Relaxed crystal structures

LiMnSi2O6 (C2/c), relaxed in r2SCAN+U:
{"group": "C2/c", "cell": {"a": 9.492, "b": 8.461, "c": 5.399, "beta": 107.92}, "sites": [["Li", "4e", 0, 0.2622, 0.25], ["Mn", "4e", 0, 0.9095, 0.25], ["Si", "8f", 0.3002, 0.0887, 0.2747], ["O", "8f", 0.1197, 0.0844, 0.1741], ["O", "8f", 0.3691, 0.2629, 0.3239], ["O", "8f", 0.3601, -0.004, 0.0611]]}

LiMnAsO4 (Cmcm), relaxed in r2SCAN+U:
{"group": "Cmcm", "cell": {"a": 5.757, "b": 8.694, "c": 6.321}, "sites": [["Li", "4c", 0, 0.6622, 0.25], ["Mn", "4a", 0, 0, 0], ["As", "4c", 0, 0.3529, 0.25], ["O", "8f", 0, 0.245, 0.0305], ["O", "8g", 0.2308, 0.4783, 0.25]]}

LiMn2O2(AsO4) (P-1), relaxed in r2SCAN+U:
{"group": "P-1", "cell": {"a": 7.5, "b": 6.258, "c": 5.06, "alpha": 93.17, "beta": 72.74, "gamma": 74.48}, "sites": [["Li", "2i", 0.1802, 0.3394, 0.4822], ["Mn", "2i", 0.1671, 0.084, 0.0062], ["Mn", "2i", 0.1752, 0.5884, -0.0142], ["As", "2i", 0.3964, 0.7759, 0.3696], ["O", "2i", 0.0029, 0.8529, 0.1975], ["O", "2i", 0.0158, 0.3746, 0.2141], ["O", "2i", 0.3206, 0.0229, 0.2584], ["O", "2i", 0.3241, 0.5679, 0.2503], ["O", "2i", 0.3282, 0.807, 0.7241], ["O", "2i", 0.3524, 0.303, 0.7451]]}

LiMn2O2(AsO4) (P-1), relaxed in r2SCAN+U:
{"group": "P-1", "cell": {"a": 7.451, "b": 6.237, "c": 5.826, "alpha": 61.26, "beta": 66.42, "gamma": 73.81}, "sites": [["Li", "2i", 0.1924, 0.3594, 0.4751], ["Mn", "2i", 0.1773, 0.8447, -0.0134], ["Mn", "2i", 0.1659, 0.3246, 0.0103], ["As", "2i", 0.3945, 0.8343, 0.3768], ["O", "2i", 0.0067, 0.0055, 0.2041], ["O", "2i", 1.0126, 0.5191, 0.2038], ["O", "2i", 0.3284, 0.6851, 0.2516], ["O", "2i", 0.3169, 0.1399, 0.2665], ["O", "2i", 0.3338, 0.6909, 0.7234], ["O", "2i", 0.3513, 0.1828, 0.7433]]}

LiMn2O2(AsO4) (P-1), relaxed in r2SCAN+U:
{"group": "P-1", "cell": {"a": 7.319, "b": 6.249, "c": 5.098, "alpha": 86.65, "beta": 70.44, "gamma": 81.45}, "sites": [["Li", "2i", 0.1708, 0.3154, 0.4867], ["Mn", "2i", 0.1702, 0.0685, 0.0088], ["Mn", "2i", 0.174, 0.5816, -0.0215], ["As", "2i", 0.4002, 0.7728, 0.3603], ["O", "2i", 0.0006, 0.8697, 0.196], ["O", "2i", 0.0152, 0.3955, 0.2139], ["O", "2i", 0.3232, 0.0206, 0.2547], ["O", "2i", 0.3215, 0.5679, 0.2482], ["O", "2i", 0.3347, 0.774, 0.7127], ["O", "2i", 0.3485, 0.2686, 0.7576]]}
